Relaxed crystal structures

Be4PoTe3 (I-42m), relaxed in r2SCAN+rVV10:
{"group": "I-42m", "cell": {"a": 5.688, "c": 11.374}, "sites": [["Te", "4d", 0, 0.5, 0.25], ["Te", "2a", 0, 0, 0], ["Po", "2b", 0, 0, 0.5], ["Be", "8i", 0.2562, 0.2562, 0.3727]]}

Be4PoTe3 (P-43m), relaxed in r2SCAN+rVV10:
{"group": "P-43m", "cell": {"a": 5.689}, "sites": [["Po", "1a", 0, 0, 0], ["Te", "3c", 0, 0.5, 0.5], ["Be", "4e", 0.2545, 0.2545, 0.2545]]}

Be4PoTe3 (Pmn21), relaxed in r2SCAN+rVV10:
{"group": "Pmn2_1", "cell": {"a": 8.015, "b": 6.935, "c": 6.62}, "sites": [["Po", "2a", 0, 0.8341, 0], ["Te", "2a", 0, 0.1694, 0.4995], ["Te", "4b", 0.2504, 0.334, -0.0004], ["Be", "2a", 0, 0.8355, 0.3827], ["Be", "2a", 0, 0.1762, 0.8695], ["Be", "4b", 0.2442, 0.3372, 0.3698]]}
